Relaxed point defects in Zn2InAgTe4 (I-4)

Each is one defect in a periodic cell, named by the atoms that it adds and removes. Nearby atoms may have rearranged, and its site needn't be the most stable one. Unless it was free, the lattice is the bulk crystal's, which may come from another functional.

Ag in place of one Zn atom (Ag7In6Te24Zn11, charge -1), relaxed in r2SCAN+rVV10:
48
Lattice="3.1333 -9.3998 -6.2352 3.1333 9.3998 -6.2352 9.3998 -3.1333 6.2352" pbc="T T T"
Zn 6.222 -3.167 -9.357
Te 4.691 -4.616 -7.796
Te 7.852 -1.709 -7.849
Te 4.689 1.701 -7.835
In 6.288 0.003 -6.272
In 6.274 -6.274 -6.171
Zn 3.145 -3.154 -6.233
Zn 9.426 -3.116 -6.25
Ag 15.649 -3.135 -6.23
Te 4.61 -1.582 -4.68
Te 10.858 -1.564 -4.657
Te 4.576 4.687 -4.66
Te 4.634 -7.818 -4.576
Te 14.151 -4.737 -4.575
Te 7.991 -4.65 -4.648
Te 7.949 1.585 -4.647
Ag 6.301 -9.393 -3.077
Zn 3.171 -6.255 -3.12
Zn 9.398 -6.263 -3.116
Ag 6.268 -3.135 -3.113
Ag 12.504 -3.128 -3.089
Zn 3.146 -0.038 -3.132
Zn 9.403 -0.004 -3.123
Ag 6.257 3.139 -3.109
Ag 12.517 3.093 -3.143
Te 10.932 -11.031 -1.672
Te 1.576 -1.498 -1.677
Te 7.816 -7.679 -1.56
Te 4.727 -4.815 -1.571
Te 10.974 -4.828 -1.562
Te 7.819 -1.445 -1.581
Te 10.965 1.443 -1.579
Te 4.695 1.454 -1.594
Te 7.824 4.824 -1.597
In 3.103 -3.116 -0.052
In 9.421 -9.401 -0.044
Zn 6.262 -6.249 0.014
In 9.389 -3.142 0.024
Zn 6.234 -0.001 -0.018
Zn 12.532 -0.003 -0.003
In 9.389 3.138 0.032
Te 11.095 -7.833 1.577
Te 7.687 -4.708 1.613
Te 11.096 -1.554 1.588
Te 4.78 -1.543 1.553
Te 7.67 1.545 1.57
Zn 6.232 -3.083 3.098
Ag 9.4 0.029 3.086

Ag in place of one In atom (Ag7In5Te24Zn12, charge -2), relaxed in r2SCAN+rVV10:
48
Lattice="3.1333 -9.3998 -6.2352 3.1333 9.3998 -6.2352 9.3998 -3.1333 6.2352" pbc="T T T"
Zn 6.26 -0.007 -12.431
Zn 6.353 -3.123 -9.328
Ag 9.381 -0.036 -9.341
Zn 6.174 3.119 -9.301
Te 4.684 -4.559 -7.82
Te 7.823 -1.667 -7.809
Te 4.7 1.648 -7.801
Zn 9.343 -3.098 -6.313
Zn 3.197 3.097 -6.306
In 6.251 -6.27 -6.236
Zn 3.149 -3.089 -6.186
Ag 6.262 -0.013 -6.223
In 12.504 -0.005 -6.217
Zn 9.358 3.087 -6.178
In 6.275 6.234 -6.227
Te 7.952 -4.68 -4.657
Te 4.587 -1.574 -4.67
Te 10.8 -1.592 -4.666
Te 7.929 1.562 -4.679
Te 4.584 4.652 -4.651
Te 4.562 -7.829 -4.621
Te 14.218 -4.691 -4.612
Zn 3.149 -0.082 -3.156
Zn 9.381 0.079 -3.172
Zn 9.39 -6.262 -3.117
Ag 6.222 -3.126 -3.126
Ag 12.522 -3.076 -3.113
Ag 6.315 3.113 -3.121
Ag 12.531 3.135 -3.104
Te 10.983 -11.087 -1.574
Te 7.809 -7.713 -1.592
Te 4.719 -4.842 -1.582
Te 10.982 -4.812 -1.596
Te 7.836 -1.447 -1.619
Te 4.699 1.443 -1.602
Te 10.986 1.439 -1.574
Te 7.831 4.825 -1.578
Te 1.542 -1.448 -1.549
In 9.423 -3.102 -0.001
Zn 6.278 -0.008 -0.041
In 9.426 3.143 -0.004
Te 11.072 -7.81 1.569
Te 7.728 -4.705 1.571
Te 4.839 -1.545 1.571
Te 11.114 -1.535 1.592
Te 7.709 1.552 1.577
Zn 6.276 -3.141 3.111
Ag 9.41 0.005 3.126

Ag in place of one In atom (Ag7In5Te24Zn12, charge -1, atomic moments summing to 0.7 μB), relaxed in r2SCAN+rVV10:
48
Lattice="3.1333 -9.3998 -6.2352 3.1333 9.3998 -6.2352 9.3998 -3.1333 6.2352" pbc="T T T"
Zn 6.263 -0.002 -12.435
Ag 9.389 -0.034 -9.363
Zn 6.341 -3.124 -9.321
Zn 6.192 3.113 -9.302
Te 4.683 -4.567 -7.829
Te 7.829 -1.647 -7.824
Te 4.691 1.635 -7.818
Zn 9.343 -3.091 -6.287
Zn 3.191 3.085 -6.274
In 6.257 -6.27 -6.245
Zn 3.151 -3.111 -6.19
Ag 6.259 -0.014 -6.226
In 12.513 0.002 -6.227
Zn 9.376 3.103 -6.185
In 6.274 6.245 -6.225
Te 7.948 -4.673 -4.659
Te 4.577 -1.56 -4.688
Te 10.798 -1.569 -4.654
Te 7.946 1.553 -4.699
Te 4.571 -7.829 -4.63
Te 14.218 -4.69 -4.622
Te 4.591 4.652 -4.645
Zn 9.39 -6.261 -3.109
Ag 6.214 -3.122 -3.138
Ag 12.512 -3.089 -3.128
Zn 3.145 -0.083 -3.127
Zn 9.38 0.083 -3.123
Ag 6.322 3.103 -3.137
Zn 9.405 6.26 -3.111
Te 10.984 -11.087 -1.574
Te 7.803 -7.713 -1.597
Te 4.718 -4.833 -1.587
Te 10.984 -4.814 -1.592
Te 7.826 -1.45 -1.616
Te 4.709 1.444 -1.608
Te 11.01 1.441 -1.567
Te 7.814 4.821 -1.582
Te 1.536 -1.453 -1.549
In 9.418 -3.11 0.002
Zn 6.272 -0.005 -0.037
In 9.418 3.138 0.001
Te 11.074 -7.816 1.581
Te 7.725 -4.702 1.581
Te 4.842 -1.548 1.573
Te 11.112 -1.547 1.599
Te 7.703 1.551 1.578
Ag 9.397 -6.261 3.122
Ag 9.402 0.002 3.119

Zn in place of one Te atom (Ag6In6Te23Zn13, charge +2), loosely relaxed in r2SCAN+rVV10:
48
Lattice="3.1333 -9.3998 -6.2352 3.1333 9.3998 -6.2352 9.3998 -3.1333 6.2352" pbc="T T T"
Zn 6.249 -3.212 -9.4
Ag 9.611 -0.183 -9.086
Zn 5.981 3.413 -9.031
Te 7.741 -1.662 -7.871
Te 4.683 -4.624 -7.806
Te 4.611 1.635 -7.83
In 6.378 -6.203 -6.262
Zn 3.187 -3.087 -6.272
Zn 9.413 -3.06 -6.334
In 6.248 0.036 -6.195
In 12.506 -0.045 -6.232
Zn 9.371 3.117 -6.192
In 6.237 6.251 -6.19
Te 8.009 -4.589 -4.68
Te 10.797 -1.562 -4.665
Te 4.556 4.627 -4.67
Te 14.15 -4.731 -4.618
Te 4.571 -1.567 -4.643
Te 7.937 1.592 -4.624
Zn 5.459 -7.643 -4.182
Zn 9.434 -6.2 -3.175
Ag 6.275 -3.117 -3.157
Ag 12.452 -3.128 -3.167
Zn 3.122 0.053 -3.177
Zn 9.384 0.013 -3.101
Ag 6.247 3.135 -3.103
Te 10.978 -11.07 -1.635
Te 7.844 -7.627 -1.588
Te 4.756 -4.793 -1.579
Te 10.991 -4.82 -1.589
Te 1.603 -1.479 -1.641
Te 7.811 -1.455 -1.603
Te 4.708 1.433 -1.597
Te 10.979 1.475 -1.621
Te 7.801 4.835 -1.619
Zn 12.154 5.803 -0.373
In 9.386 -3.141 -0.013
Zn 6.294 0.009 -0.044
Zn 12.456 -0.004 -0.026
In 9.335 3.098 -0.03
Te 11.154 -7.86 1.495
Te 7.717 -4.731 1.59
Te 4.818 -1.525 1.55
Te 11.047 -1.538 1.571
Te 7.677 1.538 1.589
Ag 9.452 -6.319 3.049
Zn 6.255 -3.144 3.087
Ag 9.399 0.03 3.09

Zn in place of one Te atom (Ag6In6Te23Zn13, charge -2), loosely relaxed in r2SCAN+rVV10:
48
Lattice="3.1333 -9.3998 -6.2352 3.1333 9.3998 -6.2352 9.3998 -3.1333 6.2352" pbc="T T T"
Zn 6.198 -3.074 -9.387
Ag 8.843 0.679 -9.17
Zn 6.9 2.495 -8.928
Te 7.856 -1.625 -7.875
Te 4.772 -4.574 -7.824
Te 4.66 1.662 -7.728
Zn 9.409 -3.089 -6.261
Zn 3.159 -3.278 -6.226
In 6.223 -0.077 -6.18
In 6.097 -6.507 -6.002
Zn 4.207 -7.905 -4.879
Te 8.005 -4.666 -4.731
Te 14.165 -4.67 -4.75
Te 10.873 -1.568 -4.651
Te 7.977 1.558 -4.663
Te 4.539 4.723 -4.661
Te 4.561 -1.672 -4.602
Ag 6.268 3.153 -3.184
Zn 9.403 -6.197 -3.147
Ag 6.337 -3.21 -3.116
Ag 12.543 -3.154 -3.093
Zn 3.166 -0.016 -3.094
Zn 9.384 -0.039 -3.095
Te 10.889 -11.07 -1.714
Te 1.464 -1.491 -1.718
Te 10.98 1.447 -1.616
Te 4.737 1.471 -1.639
Te 7.801 4.84 -1.626
Te 7.86 -7.659 -1.541
Te 11.018 -4.864 -1.531
Te 4.733 -4.758 -1.468
Te 7.797 -1.475 -1.526
In 9.489 -9.372 0.022
In 9.412 -3.168 0.027
In 3.062 -3.031 -0.009
Zn 6.144 -0.011 -0.004
Zn 12.492 0 0.026
In 9.342 3.105 -0.001
Zn 6.327 -6.199 0.061
Te 11.421 -8.166 1.636
Te 11.071 -1.554 1.62
Te 7.647 1.519 1.574
Te 7.736 -4.699 1.699
Te 4.541 -1.316 1.678
Ag 9.58 -6.527 2.943
Zn 6.105 -3.01 3.019
Ag 9.414 0.074 3.149
Zn 9.36 -3.075 6.128

Zn in place of one Te atom (Ag6In6Te23Zn13, charge -4), loosely relaxed in r2SCAN+rVV10:
48
Lattice="3.1333 -9.3998 -6.2352 3.1333 9.3998 -6.2352 9.3998 -3.1333 6.2352" pbc="T T T"
Zn 6.094 -3.07 -9.365
Te 7.791 -1.652 -7.852
Te 4.738 -4.594 -7.779
Te 4.568 1.824 -7.777
Zn 3.198 -3.138 -6.273
In 6.235 0.118 -6.298
Zn 9.341 -3.067 -6.19
In 5.762 -6.743 -5.749
Te 7.91 -4.749 -4.824
Te 14.212 -4.608 -4.766
Te 4.655 -1.561 -4.701
Te 10.844 -1.516 -4.705
Te 7.964 1.638 -4.654
Te 4.5 4.734 -4.629
Zn 4.229 -8.21 -4.189
Ag 6.215 -9.507 -3.295
Zn 9.262 -6.216 -3.186
Ag 6.344 -3.206 -3.192
Zn 3.372 -6.373 -3.096
Ag 12.544 -3.093 -3.145
Zn 3.236 -0.019 -3.122
Zn 9.402 -0.013 -3.14
Ag 12.516 2.995 -3.133
Ag 6.215 3.155 -3.103
Te 7.636 -7.741 -1.785
Te 1.567 -1.489 -1.704
Te 10.97 -4.856 -1.622
Te 7.823 -1.472 -1.591
Te 4.665 1.479 -1.564
Te 7.781 4.897 -1.609
Te 11.119 -11.203 -1.494
Te 4.772 -4.777 -1.522
Te 10.868 1.487 -1.525
In 9.564 -9.192 -0.052
Zn 6.312 -6.286 -0.069
Zn 6.199 0.002 -0.09
In 9.432 -3.161 -0.013
In 3.107 -3.127 -0.032
Zn 0.454 0.05 0.099
Zn 12.41 0.01 0.071
In 9.257 3.188 0.103
Te 7.755 -4.784 1.553
Te 4.904 -1.62 1.554
Te 7.606 1.487 1.608
Te 11.342 -7.712 1.728
Te 11.017 -1.563 1.669
Zn 6.397 -3.123 3.156
Ag 9.327 0.068 3.234

Zn in place of one Te atom (Ag6In6Te23Zn13, charge -3, atomic moments summing to 0.5 μB), loosely relaxed in r2SCAN+rVV10:
48
Lattice="3.1333 -9.3998 -6.2352 3.1333 9.3998 -6.2352 9.3998 -3.1333 6.2352" pbc="T T T"
Zn 6.098 -3.084 -9.374
Ag 9.398 -0.06 -9.385
Zn 6.486 2.979 -9.279
Te 7.782 -1.654 -7.85
Te 4.738 -4.605 -7.772
Te 4.571 1.797 -7.758
Zn 3.163 -3.164 -6.285
In 6.223 0.088 -6.286
Zn 9.351 -3.08 -6.208
In 5.815 -6.731 -5.84
Te 7.918 -4.739 -4.812
Te 14.227 -4.604 -4.768
Te 4.624 -1.588 -4.701
Te 10.85 -1.525 -4.691
Te 7.948 1.63 -4.659
Te 4.506 4.732 -4.631
Zn 4.263 -8.196 -4.247
Zn 9.313 -6.196 -3.192
Ag 6.343 -3.19 -3.192
Ag 12.527 3.006 -3.17
Ag 12.557 -3.1 -3.145
Zn 3.235 -0.025 -3.123
Zn 9.394 0.007 -3.135
Ag 6.227 3.176 -3.103
Te 7.754 -7.709 -1.665
Te 1.574 -1.514 -1.71
Te 4.741 -4.768 -1.55
Te 10.987 -4.834 -1.623
Te 7.824 -1.466 -1.599
Te 4.682 1.482 -1.584
Te 7.8 4.887 -1.596
Te 11.06 -11.155 -1.515
Te 10.899 1.483 -1.545
Zn 6.212 0.016 -0.088
In 9.504 -9.305 -0.03
Zn 6.279 -6.252 -0.039
In 3.108 -3.121 -0.01
In 9.436 -3.144 -0.013
Zn 0.396 0.063 0.049
Zn 12.409 0.013 0.078
In 9.299 3.179 0.096
Te 11.258 -7.839 1.648
Te 7.736 -4.742 1.574
Te 4.856 -1.558 1.564
Te 7.623 1.499 1.601
Te 11.028 -1.565 1.674
Zn 6.336 -3.102 3.142
Ag 9.342 0.066 3.214

In in place of one Te atom (Ag6In7Te23Zn12, charge +3), loosely relaxed in r2SCAN+rVV10:
48
Lattice="3.1333 -9.3998 -6.2352 3.1333 9.3998 -6.2352 9.3998 -3.1333 6.2352" pbc="T T T"
In 7.127 0.797 -10.118
Zn 6.231 -3.125 -9.455
Ag 9.602 -0.172 -9.087
Zn 5.985 3.483 -9.006
Te 4.716 -4.602 -7.887
Te 7.746 -1.658 -7.801
Te 4.651 1.664 -7.778
In 6.907 -5.853 -6.77
Zn 3.236 -3.087 -6.29
Zn 9.529 -3.028 -6.222
Zn 9.401 3.121 -6.169
In 6.3 6.238 -6.198
In 6.279 0.07 -6.093
Te 14.149 -4.671 -4.689
Te 4.58 4.676 -4.651
Te 8.038 -4.553 -4.642
Te 4.577 -1.581 -4.642
Te 10.852 -1.465 -4.625
Te 7.914 1.696 -4.546
Zn 9.443 -6.229 -3.168
Ag 12.5 -3.072 -3.157
Zn 3.061 0.006 -3.235
Ag 6.272 -3.079 -3.131
Zn 9.371 0.071 -3.085
Ag 6.119 3.155 -2.934
Te 10.989 -11.034 -1.654
Te 7.831 -7.619 -1.602
Te 4.8 -4.791 -1.573
Te 11.049 -4.838 -1.633
Te 1.627 -1.515 -1.64
Te 7.858 -1.467 -1.598
Te 4.705 1.241 -1.577
Te 11.017 1.504 -1.628
Te 7.807 4.883 -1.622
Zn 12.213 5.864 -0.431
In 9.431 -3.185 -0.052
In 9.312 3.089 -0.09
In 9.381 -9.386 -0.037
Zn 6.371 -0.062 0.025
Zn 12.455 0.066 0.021
Te 11.202 -7.863 1.462
Te 11.06 -1.544 1.529
Te 7.763 -4.732 1.589
Te 4.819 -1.528 1.579
Te 7.711 1.55 1.586
Ag 9.503 -6.335 3.015
Zn 6.299 -3.137 3.06
Ag 9.43 0.011 3.053

In in place of one Te atom (Ag6In7Te23Zn12, charge -3), relaxed in r2SCAN+rVV10:
48
Lattice="3.1333 -9.3998 -6.2352 3.1333 9.3998 -6.2352 9.3998 -3.1333 6.2352" pbc="T T T"
Zn 6.161 -3.063 -9.378
Ag 9.48 -0.231 -9.399
Te 4.733 -4.555 -7.809
Te 7.834 -1.72 -7.787
Te 4.603 1.786 -7.773
Zn 3.19 -3.106 -6.288
In 6.271 0.08 -6.297
Zn 9.41 -3.106 -6.168
In 5.974 -6.572 -5.965
Te 14.215 -4.618 -4.755
Te 7.963 -4.723 -4.74
Te 4.654 -1.567 -4.688
Te 10.903 -1.506 -4.703
Te 7.976 1.63 -4.667
Te 4.531 4.746 -4.65
In 4.474 -8.132 -4.254
Zn 3.174 -6.29 -3.203
Zn 9.313 -6.256 -3.15
Zn 9.42 -0.006 -3.158
Ag 6.32 -3.203 -3.139
Ag 12.558 -3.096 -3.134
Zn 3.228 -0.011 -3.126
Ag 12.456 3.109 -3.084
Ag 6.271 3.206 -3.143
Te 7.746 -7.797 -1.684
Te 1.571 -1.457 -1.677
Te 11.025 -11.122 -1.566
Te 4.685 -4.81 -1.592
Te 10.982 -4.826 -1.634
Te 7.835 -1.452 -1.617
Te 4.728 1.502 -1.623
Te 7.83 4.887 -1.602
Te 10.913 1.458 -1.539
Zn 6.27 -6.284 -0.11
Zn 6.234 0.034 -0.093
In 9.536 -9.246 -0.028
In 3.134 -3.104 -0.034
In 9.43 -3.14 -0.024
Zn 0.237 0.076 0.017
Zn 12.454 -0.001 0.074
In 9.312 3.161 0.074
Te 7.725 -4.77 1.507
Te 4.939 -1.612 1.517
Te 11.168 -7.654 1.646
Te 7.643 1.5 1.602
Te 11.038 -1.563 1.658
Zn 6.366 -3.138 3.098
Ag 9.377 0.065 3.202

In in place of one Te atom (Ag6In7Te23Zn12, charge +2, atomic moments summing to 0.6 μB), relaxed in r2SCAN+rVV10:
48
Lattice="3.1333 -9.3998 -6.2352 3.1333 9.3998 -6.2352 9.3998 -3.1333 6.2352" pbc="T T T"
Zn 6.221 -3.173 -9.398
Ag 9.6 -0.157 -9.104
Zn 5.944 3.469 -8.99
Te 7.73 -1.637 -7.865
Te 4.704 -4.602 -7.803
Te 4.599 1.653 -7.828
Zn 3.199 -3.069 -6.304
Zn 9.395 -3.046 -6.311
In 6.337 -6.232 -6.182
In 12.49 0.024 -6.227
In 6.245 0.066 -6.188
Zn 9.378 3.157 -6.198
In 6.231 6.252 -6.203
In 4.819 -8.448 -4.853
Te 7.996 -4.573 -4.675
Te 4.566 -1.554 -4.65
Te 10.79 -1.527 -4.674
Te 4.532 4.668 -4.676
Te 14.08 -4.747 -4.624
Te 7.943 1.629 -4.629
Zn 9.42 -6.182 -3.181
Ag 6.282 -3.079 -3.157
Ag 12.433 -3.098 -3.174
Zn 3.156 0.087 -3.185
Zn 9.383 0.04 -3.104
Ag 6.264 3.198 -3.134
Te 11.001 -11.013 -1.597
Te 7.826 -7.603 -1.602
Te 4.756 -4.755 -1.589
Te 10.985 -4.803 -1.595
Te 1.599 -1.404 -1.608
Te 7.819 -1.43 -1.604
Te 4.727 1.492 -1.632
Te 10.98 1.507 -1.631
Te 7.797 4.886 -1.625
Zn 12.185 5.911 -0.238
Zn 6.273 0.039 -0.087
In 9.295 3.099 -0.061
In 9.4 -3.114 -0.021
Zn 12.446 0.022 -0.028
Te 11.155 -7.811 1.509
Te 4.804 -1.492 1.528
Te 7.706 -4.673 1.592
Te 11.047 -1.512 1.577
Te 7.648 1.55 1.571
Ag 9.443 -6.258 3.057
Zn 6.272 -3.084 3.12
Ag 9.399 0.083 3.079

In in place of one Te atom (Ag6In7Te23Zn12, charge -2, atomic moments summing to 0.5 μB), relaxed in r2SCAN+rVV10:
48
Lattice="3.1333 -9.3998 -6.2352 3.1333 9.3998 -6.2352 9.3998 -3.1333 6.2352" pbc="T T T"
Zn 6.156 -3.092 -9.386
Ag 9.502 -0.104 -9.28
Zn 6.342 3.042 -9.258
Te 4.746 -4.588 -7.803
Te 7.811 -1.687 -7.831
Te 4.576 1.75 -7.748
Zn 3.182 -3.159 -6.28
In 6.249 0.053 -6.275
Zn 9.416 -3.095 -6.233
In 6.083 -6.53 -6.009
Te 7.988 -4.677 -4.747
Te 14.194 -4.65 -4.749
Te 4.613 -1.58 -4.686
Te 10.881 -1.527 -4.686
Te 7.969 1.611 -4.678
Te 4.538 4.741 -4.653
In 4.451 -8.077 -4.376
Zn 9.366 -6.211 -3.171
Ag 6.31 -3.174 -3.171
Ag 12.513 3.054 -3.181
Ag 6.276 3.196 -3.162
Ag 12.556 -3.115 -3.142
Zn 3.202 -0.005 -3.126
Zn 9.411 0.009 -3.141
Te 1.554 -1.493 -1.705
Te 11.004 -11.106 -1.577
Te 7.832 -7.699 -1.605
Te 4.707 -4.771 -1.569
Te 11.006 -4.83 -1.61
Te 7.831 -1.454 -1.615
Te 4.745 1.488 -1.649
Te 10.936 1.47 -1.567
Te 7.828 4.866 -1.615
Zn 6.239 0.03 -0.09
In 9.49 -9.342 -0.016
Zn 6.27 -6.243 -0.048
In 3.116 -3.087 -0.019
In 9.433 -3.134 -0.025
Zn 0.186 0.026 -0.009
In 9.323 3.142 0.049
Zn 12.444 0.021 0.075
Te 4.866 -1.54 1.544
Te 11.192 -7.828 1.61
Te 7.724 -4.721 1.559
Te 11.037 -1.553 1.65
Te 7.649 1.512 1.59
Zn 6.309 -3.099 3.101
Ag 9.373 0.065 3.187

In in place of one Ag atom (Ag5In7Te24Zn12, charge +2), loosely relaxed in r2SCAN+rVV10:
48
Lattice="3.1333 -9.3998 -6.2352 3.1333 9.3998 -6.2352 9.3998 -3.1333 6.2352" pbc="T T T"
Zn 6.235 -3.108 -9.286
Te 4.682 1.689 -7.862
Te 4.648 -4.585 -7.838
Te 7.856 -1.66 -7.828
In 6.18 -0.038 -6.276
In 6.216 -6.187 -6.187
Zn 9.326 -3.094 -6.196
Te 4.582 -7.862 -4.665
Te 14.241 -4.685 -4.653
Te 10.832 -1.575 -4.652
Te 7.963 1.565 -4.668
Te 4.576 4.704 -4.668
Te 7.961 -4.681 -4.627
Te 4.571 -1.621 -4.646
Zn 3.141 -6.268 -3.159
Zn 3.108 -0.031 -3.192
Ag 6.266 -9.373 -3.115
Zn 9.383 -6.267 -3.081
Ag 6.265 -3.14 -3.107
Ag 12.523 -3.143 -3.133
Zn 9.43 -0.038 -3.053
In 6.274 3.132 -3.101
Te 10.949 -11.107 -1.58
Te 7.797 -7.714 -1.57
Te 4.719 -4.839 -1.608
Te 10.988 -4.819 -1.6
Te 7.814 -1.465 -1.589
Te 1.567 -1.434 -1.585
Te 4.69 1.438 -1.567
Te 11.021 1.444 -1.584
Te 7.843 4.837 -1.562
In 3.218 -3.091 -0.058
In 9.399 -9.389 0.004
Zn 12.501 -6.273 -0.01
Zn 6.306 -6.196 -0.024
In 9.413 -3.152 -0.011
Zn 12.514 -0.089 -0.027
Zn 6.351 -0.019 0.019
In 9.444 3.056 0.062
Te 11.084 -7.814 1.587
Te 7.733 -4.725 1.601
Te 4.824 -1.505 1.584
Te 11.066 -1.544 1.596
Te 7.694 1.55 1.624
Zn 6.298 -3.102 3.035
Ag 9.429 -6.26 3.128
Ag 9.366 -0.027 3.138
Zn 9.397 -3.125 6.215

In in place of one Ag atom (Ag5In7Te24Zn12, charge +1, atomic moments summing to 0.6 μB), loosely relaxed in r2SCAN+rVV10:
48
Lattice="3.1333 -9.3998 -6.2352 3.1333 9.3998 -6.2352 9.3998 -3.1333 6.2352" pbc="T T T"
Zn 6.25 -3.091 -9.324
Te 4.681 -4.57 -7.836
Te 7.904 -1.711 -7.833
Te 4.706 1.666 -7.842
In 6.25 -0.071 -6.285
In 6.235 -6.22 -6.198
Zn 9.419 -3.124 -6.187
Te 4.423 4.839 -4.857
Te 4.581 -1.603 -4.655
Te 7.993 1.51 -4.732
Te 4.581 -7.835 -4.638
Te 7.963 -4.68 -4.636
Te 14.245 -4.625 -4.609
Te 10.856 -1.574 -4.626
Zn 3.093 -0.019 -3.178
Ag 6.275 -9.374 -3.129
Zn 3.13 -6.256 -3.133
Zn 9.391 -6.275 -3.099
Ag 6.26 -3.143 -3.108
Ag 12.504 -3.135 -3.097
Zn 9.383 -0.026 -3.109
Ag 12.518 3.121 -3.118
In 6.167 3.179 -3.13
Te 10.994 -11.083 -1.577
Te 7.82 -7.72 -1.583
Te 4.715 -4.831 -1.593
Te 10.973 -4.825 -1.585
Te 7.806 -1.463 -1.585
Te 1.528 -1.438 -1.63
Te 10.952 1.443 -1.624
Te 4.61 1.315 -1.457
Te 7.95 4.828 -1.458
In 3.179 -3.065 -0.076
Zn 12.482 -0.065 -0.099
In 9.41 -9.399 0.01
Zn 12.512 -6.273 -0.011
Zn 6.304 -6.237 -0.018
In 9.395 -3.147 0.004
Zn 0.029 0.009 -0.007
Zn 6.335 -0.046 0.061
In 9.502 3.09 0.103
Te 11.084 -7.809 1.593
Te 7.71 -4.715 1.602
Te 4.823 -1.561 1.616
Te 11.078 -1.533 1.565
Te 7.725 1.564 1.614
Zn 6.29 -3.12 3.122
Ag 9.402 -0.006 3.124

In in place of one Zn atom (Ag12In13Te48Zn23, charge +1), relaxed in r2SCAN+rVV10:
96
Lattice="-9.3998 -9.3998 -6.2352 9.3998 -9.3998 -6.2352 6.2665 -6.2665 12.4704" pbc="T T T"
Te 1.546 -17.168 -10.795
Zn -0.033 -15.633 -9.304
Te -1.58 -17.12 -7.814
Te 1.582 -14.209 -7.81
In 6.206 -12.587 -6.271
Zn -3.124 -15.666 -6.226
Zn 3.118 -15.679 -6.239
In -0.009 -12.524 -6.218
Zn -3.119 -9.4 -6.235
Te 4.575 -20.379 -4.654
Te 1.685 -17.216 -4.646
Te -1.687 -14.119 -4.64
Te 4.554 -14.137 -4.636
Te 7.858 -11.028 -4.563
Te -4.563 -10.946 -4.645
Te 1.69 -10.947 -4.64
Te -1.684 -7.855 -4.645
Te 4.56 -7.862 -4.649
Zn 3.141 -18.79 -3.125
Ag 0.002 -15.667 -3.117
Ag 6.262 -15.67 -3.117
Zn 9.428 -12.569 -3.072
Zn -3.122 -12.539 -3.106
Zn 3.125 -12.534 -3.112
Ag -6.224 -9.439 -3.073
Ag 0.002 -9.399 -3.115
Ag 6.222 -9.364 -3.074
Zn -3.128 -6.283 -3.116
Zn 3.123 -6.276 -3.108
Te 1.537 -20.227 -1.606
Te 4.722 -17.36 -1.593
Te -4.72 -13.971 -1.591
Te 1.546 -13.981 -1.589
Te 7.803 -13.986 -1.582
Te -1.541 -11.09 -1.589
Te 4.707 -11.095 -1.578
Te 10.981 -11.085 -1.58
Te -4.709 -7.707 -1.577
Te 1.545 -7.714 -1.583
Te -1.547 -4.83 -1.586
Te 4.735 -4.841 -1.599
Zn 6.269 -18.794 -0.006
In -3.126 -15.66 -0.019
In 3.144 -15.661 -0.009
In 9.39 -15.68 -0.001
Zn -6.258 -12.533 -0.003
Zn 0.013 -12.526 -0.003
Zn 6.263 -12.534 0.004
In -3.121 -9.406 0
In 3.133 -9.394 0.012
In 9.395 -9.407 0.02
Zn -0.003 -6.281 -0.001
In 3.189 -3.19 0.045
Te 4.831 -20.345 1.588
Te 1.461 -17.262 1.575
Te 7.706 -17.259 1.592
Te -1.438 -14.084 1.578
Te 4.824 -14.085 1.59
Te 11.074 -14.071 1.572
Te 1.446 -10.987 1.591
Te 7.704 -10.99 1.595
Te -1.448 -7.811 1.59
Te 4.826 -7.809 1.59
Te 1.435 -4.725 1.592
Ag 3.136 -18.797 3.125
Ag 9.392 -18.799 3.12
Zn 6.263 -15.674 3.118
Zn 12.496 -15.689 3.064
Zn 0.043 -15.644 3.071
Ag -3.094 -12.499 3.076
Ag 3.134 -12.535 3.113
Ag 9.395 -12.536 3.121
Zn 0.012 -9.388 3.105
Zn 6.267 -9.399 3.119
Ag 3.136 -6.266 3.127
Te -1.5 -17.21 4.564
Te 4.68 -17.112 4.65
Te 10.946 -17.098 4.643
Te 1.59 -14.234 4.647
Te 7.848 -14.227 4.639
Te 14.032 -14.121 4.565
Te -1.581 -10.832 4.64
Te 4.68 -10.845 4.644
Te 1.585 -7.956 4.65
Te 7.854 -7.956 4.642
In -3.131 -15.663 6.235
Zn 9.376 -15.673 6.229
In 0.058 -12.478 6.195
In 6.261 -12.539 6.226
Zn 3.14 -9.399 6.229
Zn 9.391 -9.399 6.23
In 12.473 -12.477 6.28
Te 7.962 -10.963 7.814
Te 1.708 -10.932 7.841
Te 4.587 -7.84 7.812
Ag 6.229 -9.44 9.311
